Relaxed crystal structures

VO2 (P21/c), relaxed in r2SCAN+rVV10:
{"group": "P2_1/c", "cell": {"a": 5.244, "b": 5.264, "c": 5.355, "beta": 118.03}, "sites": [["V", "4e", 0.2471, 0.1053, 0.2655], ["O", "4e", 0.0366, 0.1077, 0.818], ["O", "4e", 0.4508, 0.1388, 0.6561]]}

VO2F (Cc), relaxed in r2SCAN+rVV10:
{"group": "Ia", "cell": {"a": 7.232, "b": 4.859, "c": 5.283, "beta": 93.41}, "sites": [["V", "4a", 0, 0.0133, 0.062], ["O", "4a", 0.0511, 0.8033, 0.2946], ["O", "4a", 0.9462, 0.2993, 0.2019], ["F", "4a", 0.7499, 0.883, -0.0007]]}

NaVO3 (Pnma), relaxed in r2SCAN+rVV10:
{"group": "Pnma", "cell": {"a": 14.208, "b": 3.589, "c": 5.203}, "sites": [["Na", "4c", 0.17, 0.75, 0.6333], ["V", "4c", 0.0847, 0.25, 0.0882], ["O", "4c", 0.1867, 0.25, 0.9336], ["O", "4c", 0.1045, 0.25, 0.3967], ["O", "4c", 0.0527, 0.75, 0.0063]]}

TlVO3 (Pnma), relaxed in r2SCAN+U+rVV10:
{"group": "Pnma", "cell": {"a": 13.359, "b": 3.682, "c": 6.678}, "sites": [["Tl", "4c", 0.1443, 0.75, 0.5819], ["V", "4c", 0.0875, 0.25, 0.0671], ["O", "4c", 0.1852, 0.25, -0.0841], ["O", "4c", 0.1269, 0.25, 0.3012], ["O", "4c", 0.0477, 0.75, 0.051]]}

TlVO3 (P21/m), relaxed in r2SCAN+rVV10:
{"group": "P2_1/m", "cell": {"a": 13.287, "b": 3.665, "c": 6.631, "beta": 91.19}, "sites": [["Tl", "2e", 0.1519, 0.75, 0.6108], ["Tl", "2e", 0.629, 0.75, 0.9412], ["V", "2e", 0.0822, 0.25, 0.0973], ["V", "2e", 0.5918, 0.25, 0.4546], ["O", "2e", 0.1903, 0.25, 0.9807], ["O", "2e", 0.6819, 0.25, 0.6281], ["O", "2e", 0.0989, 0.25, 0.3447], ["O", "2e", 0.6464, 0.25, 0.2323], ["O", "2e", 0.0438, 0.75, 0.0646], ["O", "2e", 0.55, 0.75, 0.4562]]}

TlVO3 (P21/m), relaxed in r2SCAN+U+rVV10:
{"group": "P2_1/m", "cell": {"a": 7.731, "b": 3.695, "c": 6.577, "beta": 123.57}, "sites": [["Tl", "2e", 0.2535, 0.75, 0.6844], ["V", "2e", 0.1938, 0.25, 0.1433], ["O", "2e", 0.3598, 0.25, 0.0565], ["O", "2e", 0.3166, 0.25, 0.4405], ["O", "2e", 0.1108, 0.75, 0.0796]]}

NaVO3 (Cmcm), relaxed in r2SCAN+U+rVV10:
{"group": "Cmcm", "cell": {"a": 5.619, "b": 14.215, "c": 3.61}, "sites": [["Na", "4c", 0, 0.1918, 0.25], ["V", "4c", 0, 0.4099, 0.25], ["O", "4c", 0, 0.5507, 0.25], ["O", "8g", 0.2356, 0.341, 0.25]]}

TlVO3 (P21/m), relaxed in r2SCAN+rVV10:
{"group": "P2_1/m", "cell": {"a": 7.726, "b": 3.69, "c": 6.576, "beta": 123.4}, "sites": [["Tl", "2e", 0.2536, 0.75, 0.6843], ["V", "2e", 0.1937, 0.25, 0.1432], ["O", "2e", 0.36, 0.25, 0.0567], ["O", "2e", 0.3164, 0.25, 0.4398], ["O", "2e", 0.1106, 0.75, 0.0797]]}
